Relaxed structures from a DFT study of Ti(NMe2)4 adsorbed on θ-TaN(0001), with a full layer of NH in the places of the next N

They can include metastable forms and reference structures, such as a clean host or a free molecule. Learned potentials proposed many of the starting structures, and made any amorphous part.

A slab (C8H36N52Ta48Ti), relaxed in r2SCAN+rVV10 with the first 36 atoms held:
145
Lattice="10.1499 0 0 -5.0749 8.79 0 0 0 35" pbc="T T F"
Ta 0 0 5
Ta 5.075 0 5
Ta 2.537 1.465 5
Ta 7.612 1.465 5
Ta 0 2.93 5
Ta 5.075 2.93 5
Ta -2.537 4.395 5
Ta 2.537 4.395 5
Ta 0 5.86 5
Ta 5.075 5.86 5
Ta -2.537 7.325 5
Ta 2.537 7.325 5
N 3.383 0 6.44
N 8.458 0 6.44
N 0.846 1.465 6.44
N 5.921 1.465 6.44
N -1.692 2.93 6.44
N 3.383 2.93 6.44
N 0.846 4.395 6.44
N 5.921 4.395 6.44
N -1.692 5.86 6.44
N 3.383 5.86 6.44
N -4.229 7.325 6.44
N 0.846 7.325 6.44
Ta 0 0 7.88
Ta 5.075 0 7.88
Ta 2.537 1.465 7.88
Ta 7.612 1.465 7.88
Ta 0 2.93 7.88
Ta 5.075 2.93 7.88
Ta -2.537 4.395 7.88
Ta 2.537 4.395 7.88
Ta 0 5.86 7.88
Ta 5.075 5.86 7.88
Ta -2.537 7.325 7.88
Ta 2.537 7.325 7.88
N 3.383 0 9.313
N 0.845 1.464 9.313
N 5.92 1.465 9.312
N -1.692 2.929 9.312
N 3.383 2.929 9.313
N 0.846 4.395 9.313
N 5.92 4.395 9.313
N -1.691 5.86 9.313
N 3.384 5.859 9.313
N 0.845 7.324 9.313
N 5.92 7.324 9.313
N 3.383 8.789 9.312
Ta 2.536 1.464 10.77
Ta 7.611 1.463 10.768
Ta -0.001 2.929 10.77
Ta 5.074 2.929 10.77
Ta 2.537 4.394 10.771
Ta 7.612 4.394 10.769
Ta 0 5.858 10.772
Ta 5.074 5.858 10.772
Ta -2.539 7.324 10.77
Ta 2.537 7.322 10.769
Ta -0.001 8.788 10.769
Ta 5.074 8.788 10.771
N 3.382 0 12.174
N 0.844 1.464 12.176
N 5.919 1.464 12.172
N 3.382 2.928 12.176
N 8.457 2.928 12.172
N 0.845 4.396 12.177
N 5.922 4.394 12.177
N -1.691 5.86 12.175
N 3.385 5.858 12.177
N 0.845 7.324 12.174
N 5.92 7.324 12.178
N 3.383 8.788 12.173
Ta 2.535 1.463 13.641
Ta 7.609 1.461 13.63
Ta -0.003 2.931 13.635
Ta 5.072 2.928 13.637
Ta -2.534 4.395 13.634
Ta 2.538 4.392 13.639
Ta -0.001 5.858 13.648
Ta 5.077 5.858 13.649
Ta -2.539 7.323 13.633
Ta 2.537 7.32 13.632
Ta -0.003 8.789 13.634
Ta 5.071 8.787 13.642
N 8.45 0.001 14.866
N 0.844 1.471 14.869
N 5.923 1.465 14.87
N 3.384 2.931 14.876
N 8.453 2.922 14.861
N 0.85 4.393 14.876
N 5.929 4.389 14.87
N -1.696 5.864 14.873
N 3.38 5.862 14.873
N -4.224 7.33 14.879
N 0.851 7.334 14.869
N -1.69 8.788 14.869
H 0.846 1.52 15.878
H 5.927 1.466 15.882
H 3.392 2.94 15.888
H 8.426 2.892 15.871
H 0.871 4.383 15.888
H 5.973 4.356 15.878
H -1.766 5.897 15.884
H 3.36 5.881 15.884
H -4.159 7.389 15.889
H 0.873 7.381 15.879
H -1.681 8.756 15.881
H 3.346 8.786 15.877
H -0.181 0.42 17.193
H 0.023 6.164 17.235
H 2.277 1.108 17.312
H -1.101 4.083 17.27
H 5.284 5.748 17.27
H 4.881 4.124 17.854
C 4.825 5.197 18.102
H 3.756 5.471 18.118
C 10.094 0.016 18.208
H 7.578 3.857 18.246
C -1.591 4.338 18.222
C -0.424 6.412 18.21
C 2.234 0.705 18.335
H -0.509 7.5 18.267
H 4.331 7.965 18.32
N -1.713 5.772 18.366
N -3.767 8.391 18.452
H 3.247 0.398 18.612
H -0.367 0.804 18.914
H 1.951 1.535 19.004
H -0.975 3.898 19.025
H 0.285 6.089 18.991
Ti -3.207 6.695 19.172
N 5.474 5.504 19.355
H 4.917 3.741 20.37
C 4.876 4.835 20.483
H 3.816 5.107 20.596
N -2.606 7.084 20.943
H -1.288 5.456 21.038
H 1.283 0.006 21.174
H 5.4 5.106 21.4
C -1.626 6.292 21.653
C -3.062 8.208 21.731
H -0.746 6.892 21.931
H 2.848 0.079 22.011
H -2.042 5.882 22.585
H -3.535 7.875 22.667

A slab (C8H36N52Ta48Ti), relaxed in r2SCAN+rVV10 with the first 36 atoms held:
145
Lattice="10.1499 0 0 -5.0749 8.79 0 0 0 35" pbc="T T F"
Ta 0 0 5
Ta 5.075 0 5
Ta 2.537 1.465 5
Ta 7.612 1.465 5
Ta 0 2.93 5
Ta 5.075 2.93 5
Ta -2.537 4.395 5
Ta 2.537 4.395 5
Ta 0 5.86 5
Ta 5.075 5.86 5
Ta -2.537 7.325 5
Ta 2.537 7.325 5
N 3.383 0 6.44
N 8.458 0 6.44
N 0.846 1.465 6.44
N 5.921 1.465 6.44
N -1.692 2.93 6.44
N 3.383 2.93 6.44
N 0.846 4.395 6.44
N 5.921 4.395 6.44
N -1.692 5.86 6.44
N 3.383 5.86 6.44
N -4.229 7.325 6.44
N 0.846 7.325 6.44
Ta 0 0 7.88
Ta 5.075 0 7.88
Ta 2.537 1.465 7.88
Ta 7.612 1.465 7.88
Ta 0 2.93 7.88
Ta 5.075 2.93 7.88
Ta -2.537 4.395 7.88
Ta 2.537 4.395 7.88
Ta 0 5.86 7.88
Ta 5.075 5.86 7.88
Ta -2.537 7.325 7.88
Ta 2.537 7.325 7.88
N 3.383 -0.001 9.313
N 8.457 0 9.312
N 0.846 1.465 9.312
N 5.92 1.464 9.313
N -1.692 2.929 9.313
N 3.383 2.93 9.313
N 0.845 4.395 9.313
N 5.92 4.394 9.313
N -1.692 5.86 9.313
N 3.382 5.859 9.312
N -4.229 7.325 9.312
N 0.845 7.325 9.313
Ta 10.149 -0.001 10.768
Ta 2.537 1.464 10.77
Ta 7.611 1.464 10.771
Ta -0.001 2.929 10.77
Ta 5.074 2.928 10.771
Ta 2.536 4.393 10.77
Ta 7.611 4.393 10.77
Ta -0.002 5.859 10.77
Ta 5.074 5.859 10.768
Ta -2.539 7.324 10.772
Ta 2.536 7.324 10.768
Ta -0.002 8.789 10.771
N 8.457 0.001 12.173
N 0.846 1.465 12.174
N 5.921 1.463 12.178
N -1.69 2.93 12.177
N 3.384 2.931 12.176
N 0.844 4.396 12.176
N 5.919 4.394 12.174
N -1.695 5.858 12.178
N 3.381 5.859 12.172
N 0.844 7.324 12.174
N 5.919 7.326 12.174
N -1.693 8.788 12.177
Ta 10.147 0.002 13.633
Ta 2.54 1.465 13.634
Ta 7.613 1.466 13.644
Ta 0.002 2.929 13.638
Ta 5.075 2.927 13.642
Ta 2.535 4.393 13.641
Ta 7.609 4.39 13.638
Ta -0.006 5.861 13.639
Ta 5.07 5.859 13.628
Ta -2.54 7.322 13.648
Ta 2.536 7.324 13.629
Ta -0.003 8.787 13.639
N 3.381 0.005 14.876
N 0.851 1.463 14.864
N 5.92 1.461 14.875
N -1.685 2.935 14.877
N 3.384 2.932 14.876
N 0.844 4.401 14.873
N 5.916 4.406 14.865
N -1.694 5.855 14.877
N 3.382 5.865 14.869
N 0.854 7.326 14.866
N 5.909 7.326 14.866
N 3.381 8.785 14.868
H 3.384 0.036 15.887
H 0.888 1.444 15.873
H 5.92 1.445 15.886
H 3.392 2.935 15.888
H -1.609 2.97 15.887
H 0.818 4.432 15.884
H 5.908 4.469 15.873
H -1.699 5.789 15.889
H 3.387 5.875 15.882
H 0.898 7.322 15.876
H 5.857 7.323 15.875
H 3.362 8.764 15.879
H -0.584 1.109 17.209
H 1.235 2.883 17.312
H 6.761 3.193 17.272
H -0.579 7.22 17.252
H -2.945 7.291 17.26
H 5.148 3.635 17.858
H 5.771 1.994 18.116
C 6.056 3.059 18.104
C 9.272 1.431 18.219
H 6.261 6.118 18.209
C -2.985 6.732 18.207
C -0.606 6.715 18.229
H 8.199 1.256 18.326
C 0.862 3.072 18.331
H 0.296 6.102 18.309
N -1.803 5.913 18.366
N -0.557 2.822 18.451
H 1.101 4.111 18.581
H -0.356 0.775 18.936
H 1.44 2.43 19.016
H -3.078 7.478 19.015
H -0.549 7.496 19.005
Ti -1.745 4.156 19.17
N 6.643 3.47 19.358
H 4.837 3.834 20.384
C 5.774 3.266 20.488
H 5.498 2.206 20.597
N -1.103 4.483 20.939
H -1.881 6.429 21.044
H -0.186 2.612 21.161
H 6.271 3.586 21.405
C -0.339 3.536 21.721
C -1.312 5.724 21.653
H -0.358 6.199 21.926
H 0.648 3.941 21.994
H -1.868 5.558 22.589
H -0.854 3.285 22.66

A slab (C8H36N52Ta48Ti), relaxed in r2SCAN+rVV10 with the first 36 atoms held:
145
Lattice="10.1499 0 0 -5.0749 8.79 0 0 0 35" pbc="T T F"
Ta 0 0 5
Ta 5.075 0 5
Ta 2.537 1.465 5
Ta 7.612 1.465 5
Ta 0 2.93 5
Ta 5.075 2.93 5
Ta -2.537 4.395 5
Ta 2.537 4.395 5
Ta 0 5.86 5
Ta 5.075 5.86 5
Ta -2.537 7.325 5
Ta 2.537 7.325 5
N 3.383 0 6.44
N 8.458 0 6.44
N 0.846 1.465 6.44
N 5.921 1.465 6.44
N -1.692 2.93 6.44
N 3.383 2.93 6.44
N 0.846 4.395 6.44
N 5.921 4.395 6.44
N -1.692 5.86 6.44
N 3.383 5.86 6.44
N -4.229 7.325 6.44
N 0.846 7.325 6.44
Ta 0 0 7.88
Ta 5.075 0 7.88
Ta 2.537 1.465 7.88
Ta 7.612 1.465 7.88
Ta 0 2.93 7.88
Ta 5.075 2.93 7.88
Ta -2.537 4.395 7.88
Ta 2.537 4.395 7.88
Ta 0 5.86 7.88
Ta 5.075 5.86 7.88
Ta -2.537 7.325 7.88
Ta 2.537 7.325 7.88
N 3.384 0 9.312
N 0.845 1.464 9.313
N 5.92 1.464 9.313
N -1.692 2.929 9.313
N 3.383 2.929 9.313
N 0.845 4.394 9.313
N 5.921 4.394 9.313
N -1.692 5.859 9.312
N 3.383 5.86 9.313
N 0.845 7.324 9.313
N 5.92 7.324 9.312
N 3.383 8.789 9.313
Ta 2.537 1.464 10.771
Ta 7.612 1.463 10.768
Ta -0.001 2.928 10.771
Ta 5.074 2.928 10.771
Ta 2.536 4.393 10.769
Ta 7.612 4.393 10.771
Ta -0.001 5.858 10.77
Ta 5.074 5.858 10.77
Ta -2.538 7.323 10.766
Ta 2.536 7.323 10.771
Ta -0.001 8.789 10.771
Ta 5.074 8.788 10.771
N 3.383 -0.001 12.174
N 0.845 1.462 12.178
N 5.919 1.463 12.175
N -1.692 2.93 12.175
N 3.383 2.929 12.175
N 0.844 4.393 12.174
N 5.921 4.394 12.177
N -1.692 5.858 12.173
N 3.382 5.859 12.174
N 0.844 7.324 12.177
N 5.919 7.323 12.173
N 3.384 8.787 12.175
Ta 2.539 1.464 13.642
Ta 7.612 1.462 13.625
Ta -0.001 2.927 13.642
Ta 5.074 2.927 13.642
Ta -2.537 4.394 13.646
Ta 2.535 4.392 13.629
Ta -0.002 5.855 13.639
Ta 5.071 5.858 13.638
Ta -2.539 7.324 13.62
Ta 2.535 7.322 13.642
Ta -0.002 8.789 13.644
Ta 5.074 8.786 13.645
N 8.453 0.005 14.869
N 0.847 1.464 14.879
N 5.931 1.467 14.868
N 3.381 2.937 14.873
N 8.455 2.92 14.868
N 0.852 4.396 14.872
N 5.92 4.398 14.878
N -1.693 5.873 14.864
N 3.381 5.854 14.871
N -4.219 7.319 14.863
N 0.844 7.325 14.878
N -1.698 8.783 14.867
H 8.438 0.035 15.88
H 0.855 1.471 15.89
H 5.978 1.474 15.877
H 8.433 2.885 15.877
H 3.362 2.987 15.884
H 0.892 4.409 15.883
H 5.909 4.424 15.89
H 3.371 5.823 15.883
H -1.689 5.977 15.871
H -4.137 7.27 15.87
H 0.833 7.321 15.89
H -1.76 8.733 15.876
H 4.28 1.519 17.113
H -0.924 4.314 17.11
H 4.199 7.28 17.198
H -4.919 8.68 17.448
H -2.619 4.559 17.529
H 5.048 0.03 17.654
H 1.926 1.987 17.826
C -1.601 4.631 17.916
H 0.763 6.005 17.889
C 4.815 7.8 17.944
C 4.398 0.848 17.974
H 4.82 5.114 18.237
N -1.305 5.979 18.34
N 3.118 0.342 18.418
N 5.863 6.939 18.443
C 2.195 1.414 18.728
H -1.486 3.91 18.745
C 0.079 6.121 18.745
H 4.907 1.41 18.773
H 4.142 8.135 18.752
Ti -2.476 7.37 18.937
C 5.314 5.725 19.011
H 1.268 1.025 19.162
H 0.259 7.105 19.188
H 2.626 2.123 19.451
H 6.097 5.108 19.461
H 0.358 5.366 19.498
H 4.567 5.938 19.791
H -2.036 5.18 20.846
N -2.301 7.263 20.856
H 2.596 0.527 21.248
C -2.145 6.006 21.552
C -2.375 8.37 21.78
H -3.007 5.783 22.2
H -1.252 6.013 22.196
H -1.469 8.435 22.402
H -3.23 8.274 22.468

A slab (C8H36N52Ta48Ti), relaxed in r2SCAN+rVV10 with the first 36 atoms held:
145
Lattice="10.1499 0 0 -5.0749 8.79 0 0 0 35" pbc="T T F"
Ta 0 0 5
Ta 5.075 0 5
Ta 2.537 1.465 5
Ta 7.612 1.465 5
Ta 0 2.93 5
Ta 5.075 2.93 5
Ta -2.537 4.395 5
Ta 2.537 4.395 5
Ta 0 5.86 5
Ta 5.075 5.86 5
Ta -2.537 7.325 5
Ta 2.537 7.325 5
N 3.383 0 6.44
N 8.458 0 6.44
N 0.846 1.465 6.44
N 5.921 1.465 6.44
N -1.692 2.93 6.44
N 3.383 2.93 6.44
N 0.846 4.395 6.44
N 5.921 4.395 6.44
N -1.692 5.86 6.44
N 3.383 5.86 6.44
N -4.229 7.325 6.44
N 0.846 7.325 6.44
Ta 0 0 7.88
Ta 5.075 0 7.88
Ta 2.537 1.465 7.88
Ta 7.612 1.465 7.88
Ta 0 2.93 7.88
Ta 5.075 2.93 7.88
Ta -2.537 4.395 7.88
Ta 2.537 4.395 7.88
Ta 0 5.86 7.88
Ta 5.075 5.86 7.88
Ta -2.537 7.325 7.88
Ta 2.537 7.325 7.88
N 3.383 -0.001 9.313
N 8.458 -0.001 9.313
N 0.845 1.464 9.313
N 5.921 1.464 9.313
N -1.692 2.929 9.312
N 3.382 2.93 9.312
N 0.845 4.395 9.313
N 5.92 4.395 9.312
N -1.691 5.86 9.313
N 3.383 5.859 9.313
N -4.229 7.324 9.313
N 0.846 7.324 9.313
Ta 2.536 1.464 10.769
Ta 7.612 1.463 10.771
Ta -0.001 2.929 10.771
Ta 5.074 2.928 10.769
Ta 2.536 4.394 10.771
Ta 7.612 4.394 10.767
Ta 0 5.859 10.771
Ta 5.074 5.859 10.771
Ta -2.538 7.324 10.771
Ta 2.537 7.323 10.77
Ta -0.001 8.788 10.77
Ta 5.074 8.789 10.771
N 3.383 0 12.174
N 8.459 0 12.176
N 0.844 1.465 12.175
N 5.921 1.463 12.176
N 3.382 2.929 12.174
N 8.457 2.929 12.174
N 0.844 4.395 12.178
N 5.919 4.393 12.172
N -1.692 5.861 12.174
N 3.384 5.858 12.176
N -4.229 7.323 12.177
N 0.847 7.323 12.175
Ta 2.534 1.465 13.633
Ta 7.613 1.463 13.645
Ta -0.003 2.928 13.643
Ta 5.071 2.927 13.634
Ta -2.538 4.395 13.622
Ta 2.535 4.393 13.641
Ta -0.002 5.86 13.644
Ta 5.075 5.857 13.644
Ta -2.536 7.325 13.642
Ta 2.54 7.322 13.633
Ta 0 8.786 13.637
Ta 5.075 8.788 13.639
N 3.384 0.01 14.868
N 0.849 1.464 14.873
N 5.917 1.467 14.871
N -1.697 2.94 14.867
N 3.384 2.927 14.871
N 0.845 4.398 14.879
N 5.929 4.387 14.863
N -1.697 5.855 14.87
N 3.382 5.861 14.873
N -4.228 7.325 14.876
N 0.856 7.327 14.869
N 3.385 8.786 14.874
H 3.386 0.066 15.877
H 0.861 1.463 15.885
H 5.9 1.476 15.882
H 3.386 2.923 15.883
H -1.74 3.049 15.872
H 5.984 4.332 15.871
H 0.847 4.407 15.892
H -1.752 5.822 15.881
H 3.368 5.876 15.884
H -4.224 7.339 15.888
H 0.904 7.33 15.879
H 3.4 8.774 15.886
H -0.745 7.467 17.081
H 7.618 1.641 17.18
H 5.415 5.623 17.303
H -0.269 2.791 17.361
H -3.041 8.322 17.443
H 4.205 4.384 17.657
H -0.181 6.081 18.012
C 7.336 2.126 18.127
H 6.264 2.337 18.095
C 4.759 5.232 18.09
C -0.796 6.984 18.066
N 8.084 3.344 18.35
H 4.024 6.022 18.321
C -0.638 3.099 18.352
N -2.161 6.665 18.427
C -2.996 7.848 18.437
H -0.086 3.998 18.645
H -4.016 7.604 18.741
H -0.335 7.665 18.799
H 7.515 1.39 18.929
H -0.368 2.304 19.066
Ti -2.736 4.974 19.138
H -2.61 8.606 19.138
N 5.515 4.852 19.262
H 4.077 3.535 20.066
C 4.677 4.414 20.35
H 3.97 5.2 20.657
N -2.059 4.926 20.925
H 7.985 2.834 21.04
H -1.804 6.994 21.139
H 5.285 4.147 21.214
C -1.869 3.69 21.65
C -1.663 6.075 21.709
H -0.819 3.55 21.947
H -0.604 6.014 22.006
H 7.681 3.669 22.573
H -2.253 6.152 22.635

The free adsorbate (C8H24N4Ti), relaxed in r2SCAN+rVV10:
37
C8H24N4Ti
Ti -0.006 -0.001 0.003
C 1.786 -0.278 2.453
N 0.604 0.229 1.799
C -0.166 1.111 2.649
H 2.455 0.537 2.769
H 1.532 -0.852 3.357
H 2.343 -0.93 1.78
H -0.527 0.594 3.55
H -1.039 1.497 2.115
H 0.429 1.975 2.985
C 1.61 -2.244 -0.846
N 1.389 -0.824 -1.015
C 2.245 -0.25 -2.024
H 1.443 -2.797 -1.783
H 2.64 -2.458 -0.522
H 0.932 -2.654 -0.091
H 2.045 0.817 -2.132
H 2.09 -0.725 -3.005
H 3.308 -0.376 -1.77
C -2.384 -1.555 1.102
N -1.566 -1.109 0.002
C -1.98 -1.678 -1.262
H -2.037 -1.116 2.038
H -2.355 -2.651 1.211
H -3.438 -1.274 0.961
H -1.322 -1.344 -2.071
H -1.952 -2.778 -1.243
H -3.007 -1.382 -1.524
C 0.472 2.807 -0.528
N -0.423 1.697 -0.774
C -1.581 2.085 -1.542
H 1.326 2.489 0.076
H 0.864 3.228 -1.467
H -0.033 3.626 0.009
H -2.239 1.23 -1.701
H -2.162 2.869 -1.031
H -1.296 2.486 -2.527

A slab (C8H36N52Ta48Ti), relaxed in rev-vdW-DF2 with the first 36 atoms held:
145
Lattice="10.1844 0 0 -5.0922 8.8199 0 0 0 35.119" pbc="T T F"
Ta 0 0 5.017
Ta 5.092 0 5.017
Ta 2.546 1.47 5.017
Ta 7.638 1.47 5.017
Ta 0 2.94 5.017
Ta 5.092 2.94 5.017
Ta -2.546 4.41 5.017
Ta 2.546 4.41 5.017
Ta 0 5.88 5.017
Ta 5.092 5.88 5.017
Ta -2.546 7.35 5.017
Ta 2.546 7.35 5.017
N 3.394 0 6.462
N 8.487 0 6.462
N 0.849 1.47 6.462
N 5.941 1.47 6.462
N -1.698 2.94 6.462
N 3.395 2.94 6.462
N 0.849 4.41 6.462
N 5.941 4.41 6.462
N -1.698 5.88 6.462
N 3.394 5.88 6.462
N -4.243 7.35 6.462
N 0.849 7.35 6.462
Ta 0 0 7.907
Ta 5.092 0 7.907
Ta 2.546 1.47 7.907
Ta 7.638 1.47 7.907
Ta 0 2.94 7.907
Ta 5.092 2.94 7.907
Ta -2.546 4.41 7.907
Ta 2.546 4.41 7.907
Ta 0 5.88 7.907
Ta 5.092 5.88 7.907
Ta -2.546 7.35 7.907
Ta 2.546 7.35 7.907
N 3.395 0 9.344
N 8.487 -0.001 9.344
N 0.849 1.47 9.345
N 5.941 1.47 9.344
N -1.697 2.94 9.344
N 3.395 2.94 9.345
N 0.849 4.41 9.345
N 5.941 4.41 9.345
N -1.697 5.88 9.345
N 3.395 5.88 9.345
N -4.244 7.349 9.345
N 0.849 7.349 9.345
Ta 2.545 1.469 10.807
Ta 7.638 1.469 10.805
Ta 0 2.94 10.806
Ta 5.092 2.94 10.806
Ta -2.546 4.41 10.806
Ta 2.546 4.409 10.807
Ta 0 5.879 10.808
Ta 5.092 5.879 10.808
Ta -2.547 7.349 10.806
Ta 2.546 7.348 10.806
Ta -0.001 8.819 10.805
Ta 5.092 8.819 10.807
N 3.395 0.001 12.215
N 8.488 -0.001 12.214
N 0.848 1.47 12.216
N 5.94 1.47 12.213
N -1.698 2.94 12.214
N 3.395 2.939 12.216
N 0.849 4.411 12.217
N 5.942 4.41 12.217
N -1.696 5.881 12.216
N 3.397 5.879 12.218
N 0.849 7.349 12.215
N -4.244 7.35 12.218
Ta 5.091 -0.001 13.679
Ta 2.545 1.469 13.685
Ta 7.636 1.468 13.677
Ta -0.001 2.941 13.68
Ta 5.091 2.939 13.681
Ta -2.543 4.411 13.68
Ta 2.547 4.409 13.683
Ta 0 5.879 13.691
Ta 5.094 5.879 13.692
Ta -2.546 7.349 13.677
Ta 2.547 7.347 13.678
Ta 5.091 8.819 13.685
N 8.482 0.002 14.92
N 0.848 1.476 14.92
N 5.943 1.471 14.922
N 3.396 2.942 14.926
N 8.484 2.935 14.915
N 0.853 4.409 14.926
N 5.949 4.405 14.92
N -1.7 5.884 14.925
N 3.393 5.882 14.924
N -4.238 7.355 14.928
N 0.853 7.357 14.921
N -1.695 8.818 14.919
H 8.466 0.001 15.941
H 0.844 1.513 15.94
H 5.948 1.471 15.944
H 3.403 2.95 15.948
H 8.466 2.916 15.934
H 0.869 4.402 15.948
H 5.981 4.372 15.938
H -1.752 5.916 15.946
H 3.375 5.898 15.945
H -4.184 7.403 15.949
H 0.868 7.392 15.941
H -1.684 8.793 15.94
H -0.144 0.435 17.39
H 2.322 1.108 17.407
H -1.088 4.079 17.419
H 5.389 5.772 17.389
H 0.093 6.192 17.427
H 4.925 4.153 17.987
C 4.892 5.239 18.222
H 3.822 5.542 18.21
C 0.022 0.056 18.419
C 2.339 0.699 18.438
H 7.621 3.872 18.414
C -1.567 4.337 18.386
C -0.352 6.396 18.422
H -0.413 7.489 18.541
H 3.368 0.365 18.645
N -1.657 5.775 18.556
H 4.409 8.05 18.594
N -3.701 8.435 18.616
H -0.24 0.881 19.116
H 2.121 1.542 19.129
H -0.948 3.868 19.183
H 0.361 6.015 19.185
Ti -3.163 6.721 19.336
N 5.525 5.543 19.489
H 4.913 3.79 20.511
C 4.891 4.895 20.614
H 3.824 5.188 20.703
N -2.616 7.088 21.139
H 1.331 0.024 21.342
H -1.347 5.409 21.264
H 5.402 5.166 21.547
C -1.685 6.256 21.877
C -3.067 8.222 21.923
H 2.876 0.039 22.244
H -0.79 6.829 22.197
H -2.151 5.847 22.797
H -3.589 7.893 22.845

A slab (C8H36N52Ta48Ti), relaxed in vdW-DF2 with the first 36 atoms held:
145
Lattice="10.427 0 0 -5.2135 9.03 0 0 0 35.9555" pbc="T T F"
Ta 0 0 5.136
Ta 5.214 0 5.136
Ta 2.606 1.505 5.136
Ta 7.82 1.505 5.136
Ta 0 3.01 5.136
Ta 5.214 3.01 5.136
Ta -2.606 4.515 5.136
Ta 2.606 4.515 5.136
Ta 0 6.02 5.136
Ta 5.213 6.02 5.136
Ta -2.606 7.525 5.136
Ta 2.606 7.525 5.136
N 3.475 0 6.616
N 8.689 0 6.616
N 0.869 1.505 6.616
N 6.083 1.505 6.616
N -1.738 3.01 6.616
N 3.475 3.01 6.616
N 0.869 4.515 6.616
N 6.083 4.515 6.616
N -1.738 6.02 6.616
N 3.475 6.02 6.616
N -4.345 7.525 6.616
N 0.869 7.525 6.616
Ta 0 0 8.095
Ta 5.214 0 8.095
Ta 2.606 1.505 8.095
Ta 7.82 1.505 8.095
Ta 0 3.01 8.095
Ta 5.214 3.01 8.095
Ta -2.606 4.515 8.095
Ta 2.606 4.515 8.095
Ta 0 6.02 8.095
Ta 5.213 6.02 8.095
Ta -2.606 7.525 8.095
Ta 2.606 7.525 8.095
N 3.475 0 9.566
N 0.868 1.504 9.566
N 6.082 1.504 9.566
N -1.738 3.009 9.566
N 3.475 3.009 9.566
N 0.869 4.515 9.566
N 6.082 4.514 9.566
N -1.738 6.019 9.566
N 3.475 6.019 9.566
N 0.868 7.524 9.566
N 6.082 7.524 9.566
N 3.475 9.029 9.566
Ta 2.606 1.504 11.065
Ta 7.819 1.504 11.063
Ta -0.001 3.009 11.064
Ta 5.212 3.009 11.065
Ta 2.606 4.514 11.066
Ta 7.819 4.514 11.064
Ta 0 6.019 11.066
Ta 5.213 6.018 11.066
Ta -2.608 7.524 11.064
Ta 2.606 7.523 11.065
Ta -0.001 9.029 11.064
Ta 5.212 9.028 11.065
N 3.475 -0.001 12.506
N 0.868 1.504 12.507
N 6.081 1.504 12.505
N 3.475 3.008 12.507
N 8.688 3.009 12.504
N 0.869 4.515 12.508
N 6.083 4.514 12.508
N -1.738 6.02 12.507
N 3.476 6.019 12.508
N 0.868 7.523 12.507
N 6.081 7.524 12.508
N 3.475 9.028 12.505
Ta 2.605 1.503 14.012
Ta 7.818 1.502 14.005
Ta -0.002 3.01 14.008
Ta 5.211 3.008 14.01
Ta -2.605 4.515 14.007
Ta 2.607 4.512 14.012
Ta -0.001 6.018 14.017
Ta 5.213 6.018 14.018
Ta -2.609 7.524 14.006
Ta 2.606 7.522 14.008
Ta -0.002 9.028 14.009
Ta 5.211 9.027 14.013
N 8.685 0.001 15.259
N 0.867 1.509 15.258
N 6.084 1.505 15.26
N 3.476 3.01 15.265
N 8.686 3.003 15.252
N 0.871 4.514 15.264
N 6.089 4.509 15.258
N -1.742 6.023 15.261
N 3.472 6.021 15.262
N -4.341 7.527 15.265
N 0.871 7.529 15.261
N -1.736 9.028 15.258
H 8.672 0.001 16.275
H 0.862 1.536 16.273
H 6.088 1.504 16.278
H 3.48 3.013 16.283
H 8.675 2.986 16.268
H 0.881 4.51 16.282
H 6.116 4.484 16.272
H 3.452 6.034 16.278
H -1.786 6.052 16.277
H 0.88 7.547 16.278
H -4.3 7.557 16.282
H -1.727 9.011 16.274
H -0.157 0.383 17.828
H 2.306 1.017 17.834
H -1.218 4.226 17.8
H 5.398 5.851 17.782
H -0.031 6.394 17.926
H 4.96 4.239 18.38
C 4.914 5.318 18.607
H 3.849 5.606 18.611
H 7.726 3.982 18.75
C -1.706 4.431 18.764
C 10.417 0.003 18.851
C 2.34 0.619 18.859
C -0.468 6.508 18.93
H 3.359 0.268 19.044
N -1.793 5.877 19.017
H 4.493 8.222 19.018
H -0.529 7.578 19.147
N -3.845 8.566 19.06
H -0.261 0.825 19.543
H 2.148 1.46 19.546
H -1.111 3.921 19.542
H 0.238 6.06 19.649
Ti -3.331 6.822 19.803
N 5.563 5.634 19.885
H 4.929 3.88 20.91
C 4.914 4.976 21.021
H 3.858 5.278 21.109
N -2.817 7.167 21.652
H -1.556 5.476 21.806
H 5.425 5.237 21.947
H -3.952 8.938 21.863
C -1.898 6.312 22.416
C -3.28 8.311 22.45
H -1.015 6.875 22.757
H -2.436 8.931 22.789
H -2.388 5.903 23.313
H -3.82 7.976 23.348
